Relaxed crystal structures

BaLaBr5 (P21/m), relaxed in r2SCAN+rVV10:
{"group": "P2_1/m", "cell": {"a": 7.941, "b": 4.625, "c": 13.617, "beta": 92.19}, "sites": [["Ba", "2e", 0.0493, 0.25, 0.3427], ["La", "2e", 0.5694, 0.25, 0.8483], ["Br", "2e", 0.1718, 0.25, 0.5705], ["Br", "2e", 0.3147, 0.25, 0.0167], ["Br", "2e", 0.6526, 0.25, 0.2116], ["Br", "2e", 0.6379, 0.25, 0.64], ["Br", "2e", 0.9405, 0.25, 0.8401]]}

LaOBr (P4/nmm), relaxed in r2SCAN+rVV10:
{"group": "P4/nmm", "origin": 2, "cell": {"a": 4.144, "c": 7.41}, "sites": [["La", "2c", 0.25, 0.25, 0.1614], ["O", "2a", 0.75, 0.25, 0], ["Br", "2c", 0.25, 0.25, 0.6374]]}

BaBrF (P4/nmm), relaxed in r2SCAN+rVV10:
{"group": "P4/nmm", "origin": 2, "cell": {"a": 4.498, "c": 7.395}, "sites": [["Ba", "2c", 0.25, 0.25, 0.1912], ["F", "2a", 0.75, 0.25, 0], ["Br", "2c", 0.25, 0.25, 0.6506]]}

BaLa2O4 (I-42d), relaxed in r2SCAN+rVV10:
{"group": "I-42d", "cell": {"a": 7.695, "c": 7.713}, "sites": [["Ba", "4a", 0, 0, 0], ["La", "8d", 0.3849, 0.25, 0.125], ["O", "16e", 0.0695, 0.3282, 0.9249]]}

BaHgBr2 (Fm-3m), relaxed in r2SCAN+rVV10:
{"group": "Fm-3m", "cell": {"a": 7.939}, "sites": [["Ba", "4a", 0, 0, 0], ["Hg", "4b", 0.5, 0.5, 0.5], ["Br", "8c", 0.25, 0.25, 0.25]]}

BaLa2O4 (Cc), relaxed in r2SCAN+rVV10:
{"group": "Cc", "cell": {"a": 8.474, "b": 10.754, "c": 7.355, "beta": 133.86}, "sites": [["Ba", "4a", 0.9375, 0.1807, 0.375], ["La", "4a", 0.3678, 0.0336, 0.0804], ["La", "4a", 0.7997, 0.8372, 0.2639], ["O", "4a", 0.1051, 0.0223, 0.1105], ["O", "4a", 0.6109, 0.2461, 0.3432], ["O", "4a", 0.9147, 0.6879, 0.5694], ["O", "4a", 0.6184, 0.0321, 0.0262]]}

BaPbBr4 (P21/m), relaxed in r2SCAN+rVV10:
{"group": "P2_1/m", "cell": {"a": 8.117, "b": 4.897, "c": 9.634, "beta": 92.32}, "sites": [["Ba", "2e", 0.2462, 0.25, 0.114], ["Pb", "2e", 0.7401, 0.25, 0.4048], ["Br", "2e", 0.1383, 0.25, 0.439], ["Br", "2e", 0.6463, 0.25, 0.0883], ["Br", "2e", 0.0119, 0.25, 0.8283], ["Br", "2e", 0.5328, 0.25, 0.66]]}

BaLa2O4 (R-3m), relaxed in r2SCAN+rVV10:
{"group": "R-3m", "cell": {"a": 3.916, "c": 27.874}, "sites": [["Ba", "3a", 0, 0, 0], ["La", "6c", 0, 0, 0.2225], ["O", "6c", 0, 0, 0.1347], ["O", "6c", 0, 0, 0.3892]]}

Ba2La6O11 (R-3m), relaxed in r2SCAN+rVV10:
{"group": "R-3m", "cell": {"a": 3.92, "c": 73.96}, "sites": [["Ba", "6c", 0, 0, 0.2294], ["La", "6c", 0, 0, 0.3131], ["La", "6c", 0, 0, 0.3955], ["La", "6c", 0, 0, 0.1457], ["O", "3a", 0, 0, 0], ["O", "6c", 0, 0, 0.3625], ["O", "6c", 0, 0, 0.2801], ["O", "6c", 0, 0, 0.0829], ["O", "6c", 0, 0, 0.4583], ["O", "6c", 0, 0, 0.1787]]}

Ba2La6O11 (P-3m1), relaxed in r2SCAN+rVV10:
{"group": "P-3m1", "cell": {"a": 3.891, "c": 25.008}, "sites": [["Ba", "2d", "1/3", "2/3", 0.3115], ["La", "2d", "1/3", "2/3", 0.0604], ["La", "2d", "1/3", "2/3", 0.8143], ["La", "2d", "1/3", "2/3", 0.5627], ["O", "1a", 0, 0, 0], ["O", "2d", "1/3", "2/3", 0.9126], ["O", "2d", "1/3", "2/3", 0.1586], ["O", "2c", 0, 0, 0.2471], ["O", "2c", 0, 0, 0.3759], ["O", "2d", "1/3", "2/3", 0.4644]]}
